Relaxed structures: In0.1875Al0.125Ga0.6875As/In0.3125Ga0.6875As0.8125P0.1875 on GaAs(001)

Each layer is strained to the substrate's lattice, and an alloy is one quasirandom cell.

A superlattice of the two layers (Al2As44Ga32In14P4), relaxed in r2SCAN:
96
Lattice="7.9917 0 0 0 7.9917 0 0 0 34.9556" pbc="T T T"
Ga 0.009 4.023 0.723
In 3.975 0.016 0.81
Ga 3.975 3.984 0.789
In 0.01 7.961 0.813
As 1.964 4.02 2.203
As 6.016 3.996 2.171
As 5.989 0.001 2.406
As 1.993 7.98 2.44
Ga 1.964 2.063 3.692
Ga 6.017 2.059 3.688
Ga 1.976 5.936 3.726
Ga 6.004 5.934 3.686
As 3.992 2.109 5.044
As 7.986 2.011 5.146
As 4 5.888 5.065
As 7.975 5.981 5.145
Ga 7.987 3.997 6.55
In 3.994 0.007 6.56
Ga 3.996 3.994 6.552
Al 7.986 7.989 6.569
As 1.994 3.987 7.944
As 5.994 3.993 7.947
As 6.086 0.001 8.089
As 1.896 7.988 8.088
Al 1.977 2.044 9.416
Ga 6.011 2.052 9.418
Ga 1.98 5.932 9.413
Ga 6.01 5.937 9.416
As -0.001 2.124 10.835
As 3.994 2.096 10.782
As 3.996 5.9 10.789
As 7.99 5.872 10.84
In 4.003 0.005 12.296
In 7.987 0.005 12.306
Ga 4 3.994 12.302
Ga 7.987 3.994 12.383
As 2.032 3.988 13.767
As 5.96 3.995 13.783
As 2.005 0.011 13.9
As 5.99 0.002 13.918
Ga 2.028 2.02 15.248
Ga 2.022 5.974 15.21
Ga 5.973 5.972 15.248
Ga 5.968 2.02 15.255
As 0.005 2.027 16.596
As 0.021 5.964 16.572
As 3.996 1.932 16.708
As 3.977 6.055 16.662
In 0.034 4.005 18.237
In 3.979 4.016 18.238
In 0.028 7.982 18.182
Ga 3.978 7.966 18.183
As 5.906 7.904 19.67
As 2.095 0.002 19.759
As 6.003 4.09 19.806
As 2.008 3.995 19.891
Ga 2.059 1.972 21.228
In 5.952 1.967 21.243
Ga 2.014 6.023 21.223
Ga 5.985 6.03 21.222
As 0.006 6.015 22.643
As 3.997 6.001 22.642
As 0.115 1.984 22.682
P 3.892 1.993 22.682
Ga 3.96 0.047 24.003
Ga 3.964 3.949 24.004
Ga 0.041 0.005 24.073
Ga 0.042 3.994 24.074
As 5.972 0.092 25.363
As 5.962 3.9 25.398
As 2.043 4.003 25.509
As 2.028 7.985 25.476
Ga 2.057 1.974 26.899
Ga 5.926 1.97 26.887
Ga 2.07 6.018 26.898
In 5.926 6.014 26.898
As 7.986 1.976 28.208
P 3.99 1.892 28.293
As 0.11 6.006 28.289
P 3.883 6.099 28.373
In 3.953 3.981 29.733
Ga 3.946 0.007 29.778
In 0.049 3.967 29.839
In 0.036 0.019 29.897
As 5.963 4.074 31.322
As 5.859 7.915 31.298
As 2.124 0.04 31.436
As 2.041 3.962 31.46
In 5.916 2.006 32.839
Ga 2.034 5.986 32.798
Ga 5.948 5.983 32.778
Ga 2.082 2.015 32.896
As 3.996 5.911 34.244
As 7.982 5.938 34.153
As 0.083 2.057 34.268
P 3.912 2.091 34.356
